Relaxed structures from a DFT study of thiophene adsorbed on bare α-Al2O3(0001)

They can include metastable forms and reference structures, such as a clean host or a free molecule. Learned potentials proposed many of the starting structures, and made any amorphous part.

A slab (Al56C4H4O84S), relaxed in r2SCAN+rVV10 with the first 35 atoms held:
149
Lattice="12.5758 0 0 -6.2879 10.891 0 0 0 28" pbc="T T F"
Al 0.001 0 5
Al 8.085 1.556 5
Al 3.594 3.112 5
Al -0.897 4.668 5
Al 7.187 6.224 5
Al 2.696 7.78 5
Al -1.796 9.335 5
O 11.002 0.59 5.137
O 1.299 1.069 5.137
O 3.871 1.453 5.137
O 6.511 2.146 5.137
O 9.383 2.625 5.137
O -0.621 3.009 5.137
O 2.019 3.702 5.137
O 4.892 4.181 5.137
O 7.464 4.565 5.137
O -2.472 5.258 5.137
O 0.401 5.737 5.137
O 2.972 6.121 5.137
O 5.612 6.814 5.137
O -4.091 7.293 5.137
O -1.519 7.677 5.137
O 1.121 8.369 5.137
O 3.994 8.848 5.137
O 6.565 9.233 5.137
O -3.37 9.925 5.137
O -0.498 10.404 5.137
O 2.074 10.789 5.137
Al 5.391 1.038 6.002
Al 0.899 2.594 6.002
Al 8.984 4.149 6.002
Al 4.492 5.705 6.002
Al 0.001 7.261 6.002
Al -4.49 8.817 6.002
Al 3.594 10.373 6.002
Al 2.695 0.521 6.284
Al 10.782 2.075 6.284
Al 6.288 3.631 6.284
Al 1.797 5.185 6.284
Al -2.694 6.742 6.284
Al 5.391 8.299 6.284
Al 0.899 9.854 6.284
O 4.278 0.061 7.283
O 6.792 0.561 7.284
O 9.592 0.935 7.284
O -0.217 1.618 7.278
O 2.302 2.115 7.278
O 5.102 2.491 7.282
O 7.868 3.173 7.284
O 10.379 3.674 7.277
O 0.612 4.048 7.278
O 3.384 4.734 7.277
O 5.896 5.23 7.282
O 8.694 5.602 7.282
O -1.114 6.284 7.283
O 1.403 6.786 7.283
O 4.205 7.159 7.284
O 6.971 7.84 7.282
O -3.088 8.339 7.283
O -0.287 8.713 7.283
O 2.48 9.398 7.284
O 4.996 9.896 7.282
O -4.777 10.263 7.277
Al 0.007 0.003 8.174
Al 8.084 1.557 8.18
Al 3.588 3.116 8.174
Al -0.897 4.661 8.174
Al 7.188 6.225 8.178
Al 2.696 7.78 8.179
Al -1.796 9.335 8.179
Al 5.387 1.04 8.579
Al 0.9 2.593 8.607
Al 8.984 4.149 8.576
Al 4.492 5.705 8.578
Al 0 7.258 8.579
Al -4.491 8.818 8.58
Al 3.597 10.375 8.578
O 8.379 0.104 9.485
O 11.172 0.476 9.48
O 1.114 0.956 9.455
O 3.884 1.659 9.48
O 6.68 2.03 9.483
O 9.199 2.538 9.488
O -0.626 3.226 9.454
O 2.21 3.598 9.453
O 4.711 4.095 9.483
O 7.48 4.77 9.484
O -2.308 5.141 9.486
O 0.216 5.647 9.479
O 2.989 6.327 9.485
O 5.782 6.698 9.484
O 8.299 7.202 9.48
O -1.504 7.882 9.482
O 1.291 8.252 9.483
O 3.808 8.761 9.483
O 6.581 9.435 9.483
O -3.201 9.81 9.485
O -0.684 10.315 9.483
Al 2.68 0.535 10.479
Al 10.804 2.079 10.477
Al 6.282 3.629 10.479
Al 1.792 5.165 10.477
Al -2.691 6.74 10.478
Al 5.393 8.306 10.479
Al 0.898 9.854 10.479
Al 0.01 0.022 10.755
Al 8.091 1.557 10.763
Al 3.57 3.108 10.755
Al -0.882 4.651 10.755
Al 7.187 6.226 10.761
Al 2.693 7.775 10.762
Al -1.801 9.341 10.761
O 6.967 0.449 11.623
O 9.614 1.146 11.63
O -0.377 1.545 11.6
O 2.443 2.012 11.601
O 5.1 2.7 11.625
O 7.681 3.079 11.624
O -2.012 3.559 11.636
O 0.633 4.225 11.595
O 3.192 4.635 11.627
O 6.071 5.115 11.623
O 8.707 5.814 11.623
O -1.295 6.181 11.62
O 1.576 6.664 11.629
O 4.216 7.37 11.624
O 6.785 7.749 11.624
O -2.914 8.226 11.624
O -0.279 8.921 11.622
O 2.294 9.302 11.623
O 5.178 9.793 11.622
O -4.769 10.482 11.638
O -2.204 10.864 11.626
Al 5.389 1.04 11.716
Al 8.983 4.151 11.684
Al 4.493 5.707 11.695
Al -0.002 7.259 11.714
Al -4.491 8.819 11.723
Al 3.597 10.372 11.71
Al 0.898 2.599 12.05
H 1.187 1.318 14.146
H -1.202 2.459 14.186
C 1.014 2.381 14.292
C -0.254 2.94 14.377
H 3.097 3.114 14.488
C 2.042 3.336 14.553
S -0.173 4.59 14.76
C 1.536 4.573 14.827
H 2.076 5.489 15.008

A slab (Al56C4H4O84S), relaxed in r2SCAN+rVV10 with the first 35 atoms held:
149
Lattice="12.5758 0 0 -6.2879 10.891 0 0 0 28" pbc="T T F"
Al 0.001 0 5
Al 8.085 1.556 5
Al 3.594 3.112 5
Al -0.897 4.668 5
Al 7.187 6.224 5
Al 2.696 7.78 5
Al -1.796 9.335 5
O 11.002 0.59 5.137
O 1.299 1.069 5.137
O 3.871 1.453 5.137
O 6.511 2.146 5.137
O 9.383 2.625 5.137
O -0.621 3.009 5.137
O 2.019 3.702 5.137
O 4.892 4.181 5.137
O 7.464 4.565 5.137
O -2.472 5.258 5.137
O 0.401 5.737 5.137
O 2.972 6.121 5.137
O 5.612 6.814 5.137
O -4.091 7.293 5.137
O -1.519 7.677 5.137
O 1.121 8.369 5.137
O 3.994 8.848 5.137
O 6.565 9.233 5.137
O -3.37 9.925 5.137
O -0.498 10.404 5.137
O 2.074 10.789 5.137
Al 5.391 1.038 6.002
Al 0.899 2.594 6.002
Al 8.984 4.149 6.002
Al 4.492 5.705 6.002
Al 0.001 7.261 6.002
Al -4.49 8.817 6.002
Al 3.594 10.373 6.002
Al 2.695 0.521 6.284
Al 10.782 2.075 6.284
Al 6.288 3.631 6.284
Al 1.797 5.185 6.284
Al -2.694 6.742 6.283
Al 5.391 8.299 6.284
Al 0.899 9.854 6.284
O 4.278 0.061 7.283
O 6.793 0.561 7.283
O 9.592 0.935 7.284
O -0.217 1.617 7.278
O 2.302 2.116 7.278
O 5.102 2.491 7.283
O 7.869 3.174 7.284
O 10.379 3.675 7.277
O 0.612 4.047 7.278
O 3.383 4.734 7.277
O 5.896 5.229 7.283
O 8.694 5.602 7.283
O -1.114 6.284 7.283
O 1.403 6.785 7.283
O 4.205 7.159 7.284
O 6.972 7.84 7.282
O -3.087 8.338 7.283
O -0.287 8.713 7.283
O 2.48 9.397 7.284
O 4.996 9.896 7.282
O -4.777 10.263 7.276
Al 0.007 0.003 8.173
Al 8.084 1.557 8.18
Al 3.588 3.116 8.176
Al -0.897 4.661 8.174
Al 7.187 6.225 8.179
Al 2.696 7.779 8.18
Al -1.796 9.335 8.179
Al 5.386 1.039 8.58
Al 0.9 2.593 8.608
Al 8.984 4.15 8.575
Al 4.493 5.704 8.58
Al 0.001 7.257 8.579
Al -4.49 8.818 8.579
Al 3.597 10.374 8.577
O 8.38 0.104 9.485
O 11.17 0.474 9.481
O 1.115 0.956 9.452
O 3.883 1.659 9.48
O 6.681 2.029 9.482
O 9.199 2.54 9.489
O -0.626 3.226 9.454
O 2.209 3.598 9.456
O 4.709 4.094 9.485
O 7.481 4.769 9.486
O -2.308 5.141 9.487
O 0.216 5.646 9.48
O 2.989 6.325 9.486
O 5.785 6.698 9.482
O 8.3 7.203 9.482
O -1.502 7.88 9.483
O 1.292 8.252 9.482
O 3.809 8.761 9.484
O 6.58 9.433 9.481
O -3.199 9.809 9.483
O -0.683 10.314 9.482
Al 2.68 0.535 10.478
Al 10.804 2.079 10.479
Al 6.28 3.628 10.48
Al 1.792 5.164 10.479
Al -2.689 6.739 10.48
Al 5.394 8.303 10.479
Al 0.898 9.854 10.479
Al 0.011 0.019 10.753
Al 8.089 1.557 10.763
Al 3.569 3.107 10.759
Al -0.88 4.65 10.754
Al 7.186 6.225 10.762
Al 2.694 7.773 10.762
Al -1.799 9.341 10.761
O 6.966 0.448 11.624
O 9.612 1.147 11.629
O -0.376 1.542 11.594
O 2.442 2.012 11.606
O 5.1 2.698 11.624
O 7.679 3.078 11.625
O -2.011 3.559 11.633
O 0.633 4.223 11.601
O 3.19 4.631 11.639
O 6.069 5.114 11.624
O 8.707 5.813 11.624
O -1.292 6.177 11.626
O 1.576 6.663 11.626
O 4.217 7.367 11.625
O 6.786 7.747 11.627
O -2.909 8.224 11.625
O -0.277 8.922 11.622
O 2.296 9.302 11.622
O 5.18 9.79 11.624
O -4.766 10.476 11.624
O -2.203 10.864 11.626
Al 5.388 1.04 11.725
Al 8.983 4.15 11.672
Al 4.491 5.704 11.715
Al 0 7.259 11.714
Al -4.487 8.815 11.711
Al 3.599 10.374 11.694
Al 0.892 2.591 12.055
H -0.675 4.072 14.128
H 1.862 3.337 14.25
C 0.994 2.688 14.296
C -0.342 3.071 14.366
S 1.171 1.02 14.708
C 11.382 2.002 14.691
H 10.304 2.07 14.709
C 12.073 0.837 14.913
H 5.379 10.75 15.125

A slab (Al56C4H4O84S), relaxed in r2SCAN+rVV10 with the first 35 atoms held:
149
Lattice="12.5758 0 0 -6.2879 10.891 0 0 0 28" pbc="T T F"
Al 0.001 0 5
Al 8.085 1.556 5
Al 3.594 3.112 5
Al -0.897 4.668 5
Al 7.187 6.224 5
Al 2.696 7.78 5
Al -1.796 9.335 5
O 11.002 0.59 5.137
O 1.299 1.069 5.137
O 3.871 1.453 5.137
O 6.511 2.146 5.137
O 9.383 2.625 5.137
O -0.621 3.009 5.137
O 2.019 3.702 5.137
O 4.892 4.181 5.137
O 7.464 4.565 5.137
O -2.472 5.258 5.137
O 0.401 5.737 5.137
O 2.972 6.121 5.137
O 5.612 6.814 5.137
O -4.091 7.293 5.137
O -1.519 7.677 5.137
O 1.121 8.369 5.137
O 3.994 8.848 5.137
O 6.565 9.233 5.137
O -3.37 9.925 5.137
O -0.498 10.404 5.137
O 2.074 10.789 5.137
Al 5.391 1.038 6.002
Al 0.899 2.594 6.002
Al 8.984 4.149 6.002
Al 4.492 5.705 6.002
Al 0.001 7.261 6.002
Al -4.49 8.817 6.002
Al 3.594 10.373 6.002
Al 2.695 0.521 6.284
Al 10.782 2.075 6.284
Al 6.288 3.631 6.284
Al 1.797 5.185 6.284
Al -2.694 6.742 6.284
Al 5.391 8.299 6.284
Al 0.899 9.854 6.284
O 4.277 0.061 7.283
O 6.792 0.56 7.283
O 9.591 0.935 7.284
O -0.217 1.618 7.278
O 2.302 2.115 7.278
O 5.102 2.49 7.282
O 7.868 3.173 7.284
O 10.379 3.675 7.277
O 0.612 4.048 7.278
O 3.383 4.734 7.277
O 5.897 5.229 7.283
O 8.694 5.602 7.282
O -1.114 6.284 7.284
O 1.403 6.786 7.283
O 4.205 7.159 7.283
O 6.972 7.84 7.282
O -3.087 8.339 7.284
O -0.288 8.713 7.284
O 2.48 9.397 7.284
O 4.997 9.896 7.282
O -4.777 10.263 7.277
Al 0.007 0.003 8.174
Al 8.083 1.556 8.18
Al 3.589 3.116 8.175
Al -0.897 4.661 8.175
Al 7.188 6.225 8.179
Al 2.697 7.779 8.179
Al -1.796 9.336 8.18
Al 5.386 1.039 8.581
Al 0.9 2.593 8.608
Al 8.984 4.149 8.575
Al 4.493 5.704 8.58
Al 0 7.258 8.577
Al -4.49 8.818 8.58
Al 3.597 10.374 8.578
O 8.379 0.104 9.486
O 11.172 0.475 9.479
O 1.115 0.956 9.455
O 3.882 1.659 9.481
O 6.681 2.029 9.481
O 9.199 2.539 9.489
O -0.625 3.226 9.454
O 2.21 3.597 9.453
O 4.711 4.093 9.481
O 7.482 4.769 9.486
O -2.309 5.14 9.488
O 0.215 5.649 9.481
O 2.988 6.327 9.482
O 5.784 6.698 9.482
O 8.3 7.202 9.482
O -1.503 7.88 9.485
O 1.289 8.252 9.485
O 3.808 8.76 9.483
O 6.582 9.435 9.484
O -3.201 9.81 9.487
O -0.684 10.314 9.482
Al 2.68 0.537 10.481
Al 10.804 2.079 10.475
Al 6.28 3.628 10.479
Al 1.794 5.165 10.476
Al -2.691 6.739 10.48
Al 5.394 8.304 10.479
Al 0.897 9.854 10.48
Al 0.01 0.02 10.755
Al 8.09 1.556 10.764
Al 3.57 3.108 10.757
Al -0.881 4.65 10.758
Al 7.187 6.226 10.762
Al 2.695 7.773 10.762
Al -1.801 9.342 10.763
O 6.965 0.448 11.624
O 9.614 1.145 11.63
O -0.376 1.544 11.597
O 2.442 2.013 11.607
O 5.1 2.699 11.623
O 7.679 3.077 11.623
O -2.012 3.557 11.632
O 0.636 4.225 11.595
O 3.193 4.636 11.625
O 6.07 5.114 11.624
O 8.707 5.813 11.625
O -1.295 6.179 11.625
O 1.578 6.663 11.628
O 4.218 7.368 11.625
O 6.785 7.748 11.625
O -2.913 8.226 11.626
O -0.278 8.921 11.623
O 2.295 9.301 11.623
O 5.178 9.792 11.621
O -4.769 10.482 11.639
O -2.203 10.865 11.628
Al 5.388 1.041 11.727
Al 8.982 4.149 11.669
Al 4.494 5.705 11.715
Al 0 7.257 11.697
Al -4.491 8.819 11.717
Al 3.597 10.371 11.708
Al 0.895 2.599 12.055
H -1.26 2.36 14.065
H 1.205 1.41 14.246
C 0.9 2.45 14.293
C -0.396 2.952 14.336
S 2.04 3.669 14.737
C -0.436 4.317 14.669
H -1.336 4.914 14.675
C 0.814 4.827 14.921
H 1.076 5.849 15.147

A slab (Al56C4H4O84S), relaxed in r2SCAN+rVV10 with the first 35 atoms held:
149
Lattice="12.5758 0 0 -6.2879 10.891 0 0 0 28" pbc="T T F"
Al 0.001 0 5
Al 8.085 1.556 5
Al 3.594 3.112 5
Al -0.897 4.668 5
Al 7.187 6.224 5
Al 2.696 7.78 5
Al -1.796 9.335 5
O 11.002 0.59 5.137
O 1.299 1.069 5.137
O 3.871 1.453 5.137
O 6.511 2.146 5.137
O 9.383 2.625 5.137
O -0.621 3.009 5.137
O 2.019 3.702 5.137
O 4.892 4.181 5.137
O 7.464 4.565 5.137
O -2.472 5.258 5.137
O 0.401 5.737 5.137
O 2.972 6.121 5.137
O 5.612 6.814 5.137
O -4.091 7.293 5.137
O -1.519 7.677 5.137
O 1.121 8.369 5.137
O 3.994 8.848 5.137
O 6.565 9.233 5.137
O -3.37 9.925 5.137
O -0.498 10.404 5.137
O 2.074 10.789 5.137
Al 5.391 1.038 6.002
Al 0.899 2.594 6.002
Al 8.984 4.149 6.002
Al 4.492 5.705 6.002
Al 0.001 7.261 6.002
Al -4.49 8.817 6.002
Al 3.594 10.373 6.002
Al 2.695 0.52 6.284
Al 10.782 2.074 6.284
Al 6.288 3.631 6.284
Al 1.797 5.185 6.284
Al -2.694 6.742 6.283
Al 5.391 8.299 6.284
Al 0.899 9.854 6.284
O 4.278 0.061 7.283
O 6.792 0.56 7.283
O 9.592 0.935 7.284
O -0.216 1.617 7.279
O 2.302 2.115 7.278
O 5.102 2.491 7.283
O 7.868 3.174 7.284
O 10.38 3.674 7.277
O 0.612 4.048 7.279
O 3.384 4.734 7.277
O 5.897 5.229 7.284
O 8.694 5.602 7.282
O -1.114 6.284 7.283
O 1.404 6.785 7.283
O 4.205 7.159 7.284
O 6.971 7.84 7.282
O -3.087 8.339 7.283
O -0.287 8.712 7.283
O 2.48 9.397 7.283
O 4.996 9.897 7.283
O -4.777 10.264 7.278
Al 0.006 0.003 8.175
Al 8.083 1.556 8.18
Al 3.589 3.115 8.175
Al -0.897 4.661 8.175
Al 7.189 6.226 8.179
Al 2.697 7.78 8.179
Al -1.797 9.335 8.179
Al 5.386 1.038 8.581
Al 0.9 2.593 8.606
Al 8.984 4.149 8.574
Al 4.493 5.705 8.578
Al 0 7.257 8.578
Al -4.491 8.819 8.582
Al 3.597 10.375 8.58
O 8.377 0.104 9.484
O 11.172 0.477 9.481
O 1.114 0.96 9.459
O 3.883 1.659 9.48
O 6.68 2.029 9.481
O 9.197 2.538 9.487
O -0.625 3.224 9.454
O 2.209 3.597 9.456
O 4.71 4.095 9.485
O 7.482 4.768 9.487
O -2.309 5.141 9.486
O 0.215 5.647 9.481
O 2.99 6.325 9.486
O 5.783 6.698 9.484
O 8.299 7.201 9.48
O -1.504 7.88 9.484
O 1.291 8.252 9.484
O 3.808 8.76 9.482
O 6.579 9.437 9.481
O -3.199 9.81 9.483
O -0.683 10.313 9.481
Al 2.682 0.533 10.479
Al 10.8 2.079 10.477
Al 6.282 3.628 10.48
Al 1.793 5.165 10.478
Al -2.692 6.74 10.479
Al 5.394 8.307 10.478
Al 0.897 9.854 10.479
Al 0.009 0.02 10.758
Al 8.088 1.555 10.763
Al 3.574 3.108 10.757
Al -0.884 4.65 10.757
Al 7.187 6.228 10.762
Al 2.695 7.775 10.761
Al -1.8 9.34 10.761
O 6.965 0.447 11.624
O 9.611 1.144 11.629
O -0.382 1.543 11.61
O 2.452 2.01 11.609
O 5.102 2.699 11.624
O 7.678 3.076 11.623
O -2.018 3.556 11.624
O 0.631 4.222 11.594
O 3.192 4.632 11.632
O 6.07 5.115 11.623
O 8.706 5.815 11.626
O -1.296 6.179 11.624
O 1.578 6.662 11.626
O 4.217 7.37 11.623
O 6.786 7.751 11.625
O -2.914 8.226 11.626
O -0.278 8.919 11.622
O 2.295 9.302 11.623
O 5.176 9.792 11.622
O -4.768 10.481 11.631
O -2.202 10.863 11.625
Al 5.388 1.04 11.73
Al 8.979 4.151 11.665
Al 4.492 5.706 11.696
Al 0 7.256 11.704
Al -4.49 8.821 11.737
Al 3.596 10.372 11.72
Al 0.902 2.592 12.025
H -1.59 2.823 14.337
S 0.842 2.603 14.483
C -0.697 3.393 14.538
C 1.695 4.088 14.736
H 2.772 4.092 14.734
C -0.543 4.721 14.771
H -1.375 5.41 14.821
C 0.824 5.116 14.889
H 1.145 6.135 15.056
